Relaxed structures from a DFT study of Mo((CH3)3CN)2(N(CH3)2)2 adsorbed on Mo(110) precovered with 4.6 NH per nm²

They can include metastable forms and reference structures, such as a clean host or a free molecule. Learned potentials proposed many of the starting structures, and made any amorphous part.

A slab (C12H38Mo101N12), relaxed in rev-vdW-DF2 with the first 50 atoms held:
163
Lattice="13.6343 0 0 -4.5448 12.8545 0 0 0 25" pbc="T T F"
Mo 0 0 6
Mo 2.727 0 6
Mo 5.454 0 6
Mo 8.181 0 6
Mo 10.907 0 6
Mo -0.909 2.571 6
Mo 1.818 2.571 6
Mo 4.545 2.571 6
Mo 7.272 2.571 6
Mo 9.998 2.571 6
Mo -1.818 5.142 6
Mo 0.909 5.142 6
Mo 3.636 5.142 6
Mo 6.363 5.142 6
Mo 9.089 5.142 6
Mo -2.727 7.713 6
Mo 0 7.713 6
Mo 2.727 7.713 6
Mo 5.454 7.713 6
Mo 8.181 7.713 6
Mo -3.636 10.284 6
Mo -0.909 10.284 6
Mo 1.818 10.284 6
Mo 4.545 10.284 6
Mo 7.272 10.284 6
Mo 0.909 1.286 8.226
Mo 3.636 1.286 8.226
Mo 6.363 1.286 8.226
Mo 9.089 1.286 8.226
Mo 11.816 1.286 8.226
Mo 0 3.856 8.226
Mo 2.727 3.856 8.226
Mo 5.454 3.856 8.226
Mo 8.181 3.856 8.226
Mo 10.907 3.856 8.226
Mo -0.909 6.427 8.226
Mo 1.818 6.427 8.226
Mo 4.545 6.427 8.226
Mo 7.272 6.427 8.226
Mo 9.999 6.427 8.226
Mo -1.818 8.998 8.226
Mo 0.909 8.998 8.226
Mo 3.636 8.998 8.226
Mo 6.363 8.998 8.226
Mo 9.089 8.998 8.226
Mo -2.727 11.569 8.226
Mo 0 11.569 8.226
Mo 2.727 11.569 8.226
Mo 5.454 11.569 8.226
Mo 8.181 11.569 8.226
Mo -0.001 0.001 10.436
Mo 2.728 0.018 10.433
Mo -0.896 2.541 10.438
Mo 1.825 2.557 10.369
Mo 10.024 2.574 10.422
Mo 3.626 5.136 10.412
Mo 2.748 7.707 10.442
Mo 5.465 7.727 10.429
Mo 1.807 10.265 10.405
Mo 7.231 10.296 10.418
Mo 8.18 0.004 10.455
Mo 10.884 0.018 10.496
Mo 4.59 2.549 10.487
Mo 7.304 2.574 10.481
Mo -1.791 5.125 10.463
Mo 0.923 5.13 10.489
Mo 6.331 5.145 10.456
Mo 9.086 5.141 10.47
Mo -2.732 7.725 10.488
Mo 0.024 7.697 10.472
Mo 8.157 7.727 10.466
Mo -0.926 10.293 10.482
Mo 4.509 10.306 10.472
Mo 9.964 10.32 10.469
Mo 0.928 12.824 10.468
Mo 3.623 1.25 12.581
Mo 0.999 1.345 12.604
Mo 11.908 1.302 12.617
Mo 2.781 3.706 12.574
Mo 0.135 3.824 12.649
Mo 5.442 3.918 12.61
Mo 8.122 3.899 12.578
Mo 11.054 3.9 12.567
Mo 10.011 6.413 12.626
Mo 4.63 6.551 12.64
Mo 0.886 8.873 12.58
Mo -1.836 9.049 12.638
Mo 3.531 8.991 12.559
Mo 7.957 11.5 12.626
Mo -0.058 11.618 12.565
Mo 9.155 1.362 12.683
Mo 1.97 6.306 12.707
Mo 7.347 6.492 12.709
Mo 8.999 9.045 12.729
Mo 6.271 9.093 12.677
Mo 2.642 11.525 12.693
Mo -2.868 11.571 12.695
Mo -0.854 6.416 12.766
Mo 6.39 1.292 12.943
Mo 5.343 11.581 13.046
N 3.613 5.154 13.815
N -4.492 12.792 13.773
N 0.539 5.409 13.947
N 11.275 5.478 13.934
N 5.955 7.435 13.944
N -0.541 8.137 13.941
N 8.792 7.371 13.97
N -3.157 9.927 13.962
Mo 8.078 0.093 14.783
N 9.356 1.873 14.828
H 7.804 3.321 14.785
H 3.642 5.104 14.841
N 2.236 11.178 14.845
H 0.375 12.187 14.768
H -4.518 12.817 14.799
N 6.413 1.292 14.924
H 9.492 3.992 14.929
H 0.269 10.375 14.921
H 11.215 0.907 15.012
H 0.631 5.318 14.966
H 11.321 5.444 14.959
H 8.759 7.38 14.996
H 5.935 7.476 14.969
H -0.488 8.123 14.967
H 3.725 9.694 15.025
H -3.175 9.926 14.989
N 5.185 11.736 15.031
H 3.717 1.833 15.148
H 11.295 2.707 15.091
H 2.037 9.08 15.13
C 8.812 3.167 15.227
H 5.517 3.791 15.174
C 0.831 11.284 15.225
C 10.706 1.811 15.381
C 2.715 9.915 15.405
H 7.847 11.288 15.543
H 6.416 9.353 15.556
H 4.002 0.367 16.132
C 4.185 1.445 16.075
C 5.68 1.818 16.107
C 5.716 3.362 16.174
H 8.684 3.242 16.327
C 5.818 11.288 16.301
H 0.696 11.386 16.322
C 5.873 9.751 16.427
C 7.302 11.704 16.406
H 7.451 12.787 16.448
H 10.695 1.773 16.492
H 6.676 3.755 16.526
H 4.888 9.278 16.489
H 2.758 9.95 16.515
H 3.666 1.917 16.924
H 4.935 3.724 16.861
H 6.432 9.481 17.338
H 7.735 11.275 17.323
H 9.581 0.125 17.448
H 6.263 0.153 17.403
C 6.328 1.252 17.382
H 7.391 1.539 17.433
H 3.98 11.538 17.46
C 5.028 11.879 17.481
H 5.832 1.639 18.286
H 5.461 11.57 18.446

A slab (C12H38Mo101N12), relaxed in rev-vdW-DF2 with the first 50 atoms held:
163
Lattice="13.6343 0 0 -4.5448 12.8545 0 0 0 25" pbc="T T F"
Mo 0 0 6
Mo 2.727 0 6
Mo 5.454 0 6
Mo 8.181 0 6
Mo 10.907 0 6
Mo -0.909 2.571 6
Mo 1.818 2.571 6
Mo 4.545 2.571 6
Mo 7.272 2.571 6
Mo 9.998 2.571 6
Mo -1.818 5.142 6
Mo 0.909 5.142 6
Mo 3.636 5.142 6
Mo 6.363 5.142 6
Mo 9.089 5.142 6
Mo -2.727 7.713 6
Mo 0 7.713 6
Mo 2.727 7.713 6
Mo 5.454 7.713 6
Mo 8.181 7.713 6
Mo -3.636 10.284 6
Mo -0.909 10.284 6
Mo 1.818 10.284 6
Mo 4.545 10.284 6
Mo 7.272 10.284 6
Mo 0.909 1.286 8.226
Mo 3.636 1.286 8.226
Mo 6.363 1.286 8.226
Mo 9.089 1.286 8.226
Mo 11.816 1.286 8.226
Mo 0 3.856 8.226
Mo 2.727 3.856 8.226
Mo 5.454 3.856 8.226
Mo 8.181 3.856 8.226
Mo 10.907 3.856 8.226
Mo -0.909 6.427 8.226
Mo 1.818 6.427 8.226
Mo 4.545 6.427 8.226
Mo 7.272 6.427 8.226
Mo 9.999 6.427 8.226
Mo -1.818 8.998 8.226
Mo 0.909 8.998 8.226
Mo 3.636 8.998 8.226
Mo 6.363 8.998 8.226
Mo 9.089 8.998 8.226
Mo -2.727 11.569 8.226
Mo 0 11.569 8.226
Mo 2.727 11.569 8.226
Mo 5.454 11.569 8.226
Mo 8.181 11.569 8.226
Mo 2.711 0.032 10.447
Mo 10.011 2.549 10.387
Mo 1.84 2.598 10.434
Mo 11.815 5.12 10.4
Mo 0 7.738 10.401
Mo 5.478 7.699 10.439
Mo 8.197 7.715 10.425
Mo 1.812 10.281 10.383
Mo 7.232 10.269 10.442
Mo -4.541 12.841 10.431
Mo 10.896 0.007 10.494
Mo -0.872 2.546 10.486
Mo 4.574 2.546 10.455
Mo 7.312 2.553 10.478
Mo 0.93 5.142 10.495
Mo 3.667 5.147 10.479
Mo 6.348 5.136 10.457
Mo 9.077 5.152 10.477
Mo 2.751 7.705 10.459
Mo 10.897 7.729 10.499
Mo -0.941 10.32 10.472
Mo 4.507 10.284 10.463
Mo 9.978 10.322 10.475
Mo 0.928 12.831 10.465
Mo 3.639 12.851 10.451
Mo 10.929 3.828 12.524
Mo 0.887 8.958 12.519
Mo 6.298 8.999 12.544
Mo 11.92 1.223 12.598
Mo 3.715 1.28 12.562
Mo 8.244 3.826 12.567
Mo -0.881 6.469 12.636
Mo 1.804 6.463 12.617
Mo 3.631 8.965 12.562
Mo 7.994 11.463 12.626
Mo -0.045 11.607 12.557
Mo 9.154 1.324 12.713
Mo 1.092 1.454 12.673
Mo 5.534 3.782 12.652
Mo 2.778 3.852 12.736
Mo -0.066 3.951 12.67
Mo 4.546 6.362 12.72
Mo 10.065 6.352 12.655
Mo 7.308 6.52 12.698
Mo -1.799 9.043 12.654
Mo 9.055 8.976 12.726
Mo 2.673 11.513 12.667
Mo -2.877 11.618 12.694
Mo 6.414 1.256 12.983
Mo 5.359 11.554 12.985
N 0.033 -0.001 13.736
N 11.746 5.152 13.892
N 6.03 5.416 13.905
N -0.416 8.053 13.926
N 1.259 3.072 14.006
N 3.05 5.548 13.969
N 8.776 7.298 13.999
N -3.138 9.934 13.962
H 13.631 -0.001 14.764
N 2.307 11.056 14.805
H 0.443 12.058 14.829
Mo 3.606 12.82 14.791
N 9.43 1.733 14.888
H 7.908 3.195 14.937
H 11.744 5.16 14.918
H 6.05 5.358 14.929
H 3.802 9.558 14.867
H 0.344 10.251 14.946
H 11.274 0.728 14.986
N 6.462 1.142 14.97
H 1.279 3.094 15.034
H 3.025 5.532 14.996
H 8.786 7.322 15.026
H -0.368 8.02 14.952
H 2.105 8.947 15.003
H -3.17 9.932 14.989
N 5.242 11.572 14.975
H 11.388 2.526 15.114
H 9.588 3.839 15.122
H 3.768 1.356 15.238
H 6.261 9.065 15.221
C 0.918 11.15 15.247
C 2.798 9.767 15.284
H 7.911 11.007 15.336
C 10.795 1.63 15.396
C 8.903 3.006 15.378
H 5.083 3.497 15.409
C 4.249 1.126 16.207
C 5.727 1.583 16.188
C 5.913 9.457 16.195
C 5.909 11.004 16.177
C 7.401 11.389 16.238
C 5.641 3.119 16.281
H 6.622 3.603 16.325
H 7.558 12.47 16.319
H 4.117 0.06 16.415
H 4.934 9.018 16.413
H 2.891 9.746 16.39
H 0.84 11.223 16.352
H 10.819 1.557 16.505
H 8.785 3.003 16.483
H 3.706 1.683 16.986
H 6.613 9.102 16.967
H 7.869 10.917 17.117
H 5.085 3.399 17.19
C 6.458 1.035 17.426
H 4.132 11.244 17.43
C 5.195 11.533 17.434
H 1.966 12.789 17.396
H 7.486 1.429 17.477
H 5.256 12.632 17.482
H 5.94 1.321 18.355
H 5.65 11.128 18.352

A slab (C12H38Mo101N12), relaxed in rev-vdW-DF2 with the first 50 atoms held:
163
Lattice="13.6343 0 0 -4.5448 12.8545 0 0 0 25" pbc="T T F"
Mo 0 0 6
Mo 2.727 0 6
Mo 5.454 0 6
Mo 8.181 0 6
Mo 10.907 0 6
Mo -0.909 2.571 6
Mo 1.818 2.571 6
Mo 4.545 2.571 6
Mo 7.272 2.571 6
Mo 9.998 2.571 6
Mo -1.818 5.142 6
Mo 0.909 5.142 6
Mo 3.636 5.142 6
Mo 6.363 5.142 6
Mo 9.089 5.142 6
Mo -2.727 7.713 6
Mo 0 7.713 6
Mo 2.727 7.713 6
Mo 5.454 7.713 6
Mo 8.181 7.713 6
Mo -3.636 10.284 6
Mo -0.909 10.284 6
Mo 1.818 10.284 6
Mo 4.545 10.284 6
Mo 7.272 10.284 6
Mo 0.909 1.286 8.226
Mo 3.636 1.286 8.226
Mo 6.363 1.286 8.226
Mo 9.089 1.286 8.226
Mo 11.816 1.286 8.226
Mo 0 3.856 8.226
Mo 2.727 3.856 8.226
Mo 5.454 3.856 8.226
Mo 8.181 3.856 8.226
Mo 10.907 3.856 8.226
Mo -0.909 6.427 8.226
Mo 1.818 6.427 8.226
Mo 4.545 6.427 8.226
Mo 7.272 6.427 8.226
Mo 9.999 6.427 8.226
Mo -1.818 8.998 8.226
Mo 0.909 8.998 8.226
Mo 3.636 8.998 8.226
Mo 6.363 8.998 8.226
Mo 9.089 8.998 8.226
Mo -2.727 11.569 8.226
Mo 0 11.569 8.226
Mo 2.727 11.569 8.226
Mo 5.454 11.569 8.226
Mo 8.181 11.569 8.226
Mo 2.711 0.026 10.444
Mo 4.601 2.585 10.413
Mo 10.025 2.552 10.389
Mo -1.804 5.138 10.431
Mo -0.005 7.737 10.397
Mo 5.468 7.699 10.438
Mo 8.188 7.703 10.428
Mo 1.775 10.287 10.42
Mo 7.215 10.252 10.426
Mo 9.954 10.293 10.44
Mo 9.095 12.833 10.437
Mo 8.18 -0.001 10.454
Mo 10.891 0.004 10.486
Mo -0.852 2.536 10.5
Mo 1.861 2.578 10.458
Mo 7.327 2.559 10.475
Mo 0.934 5.136 10.499
Mo 6.36 5.148 10.454
Mo 3.671 5.152 10.472
Mo 9.089 5.152 10.477
Mo 2.739 7.703 10.456
Mo 10.891 7.73 10.498
Mo -0.976 10.336 10.49
Mo 4.485 10.285 10.461
Mo 0.918 12.849 10.497
Mo 10.928 3.808 12.546
Mo 0.85 8.988 12.472
Mo 6.274 8.98 12.542
Mo 11.949 1.2 12.597
Mo 3.884 1.446 12.606
Mo 8.278 3.833 12.554
Mo -0.877 6.485 12.639
Mo 1.752 6.493 12.607
Mo -1.796 8.978 12.623
Mo 3.624 8.98 12.555
Mo 7.933 11.422 12.602
Mo -0.146 11.672 12.612
Mo 9.179 1.302 12.721
Mo 1.202 1.366 12.7
Mo 5.579 3.847 12.656
Mo -0.045 3.892 12.667
Mo 2.801 3.874 12.729
Mo 4.529 6.388 12.714
Mo 10.079 6.351 12.671
Mo 7.309 6.516 12.711
Mo 9.037 8.957 12.734
Mo -3.036 11.512 12.693
Mo 2.646 11.554 12.678
Mo 6.484 1.324 13.024
Mo 5.333 11.531 12.986
N 13.535 0.016 13.694
N -1.73 12.848 13.695
N -1.799 5.114 13.872
N 5.99 5.474 13.929
N 1.3 3.055 13.991
N 3.025 5.581 13.951
N 8.777 7.275 14.009
N -3.12 9.818 13.979
H 2.82 0.009 14.724
H 8.982 12.85 14.724
H 3.747 9.516 14.815
N 2.302 11.068 14.813
Mo 3.644 12.801 14.81
N 9.521 1.678 14.893
H -1.789 5.124 14.897
H 2.02 8.961 14.927
H 0.297 10.355 14.867
H 0.517 12.159 14.937
H 11.309 0.588 15.008
N 6.568 1.199 15.02
H 1.326 3.127 15.016
H 8.066 3.209 14.959
H 6.015 5.425 14.953
H 3.024 5.556 14.977
H 8.813 7.301 15.036
H -3.114 9.739 15.004
N 5.246 11.511 14.975
H 11.521 2.381 15.076
H 9.77 3.773 15.142
H 6.238 8.977 15.185
C 2.747 9.745 15.236
H 7.907 10.913 15.304
C 0.922 11.192 15.266
C 10.885 1.524 15.392
C 9.052 2.968 15.394
H 3.903 1.682 15.476
H 5.343 3.61 15.554
C 5.876 9.364 16.156
C 5.909 10.909 16.163
C 7.409 11.262 16.226
C 5.92 1.66 16.278
H 4.882 8.947 16.343
H 2.84 9.671 16.341
H 4.251 0.204 16.443
C 4.424 1.282 16.362
C 5.901 3.197 16.408
H 6.896 3.649 16.445
H 0.837 11.14 16.373
H 7.587 12.336 16.358
H 10.916 1.492 16.503
H 8.944 2.959 16.499
H 6.55 8.981 16.938
H 7.876 10.742 17.078
H 3.981 1.752 17.254
H 5.372 3.477 17.333
H 4.145 11.159 17.431
C 5.212 11.431 17.431
H 2.095 12.796 17.422
C 6.672 1.042 17.469
H 7.728 1.359 17.475
H 5.291 12.528 17.494
H 5.668 11.007 18.34
H 6.225 1.35 18.428
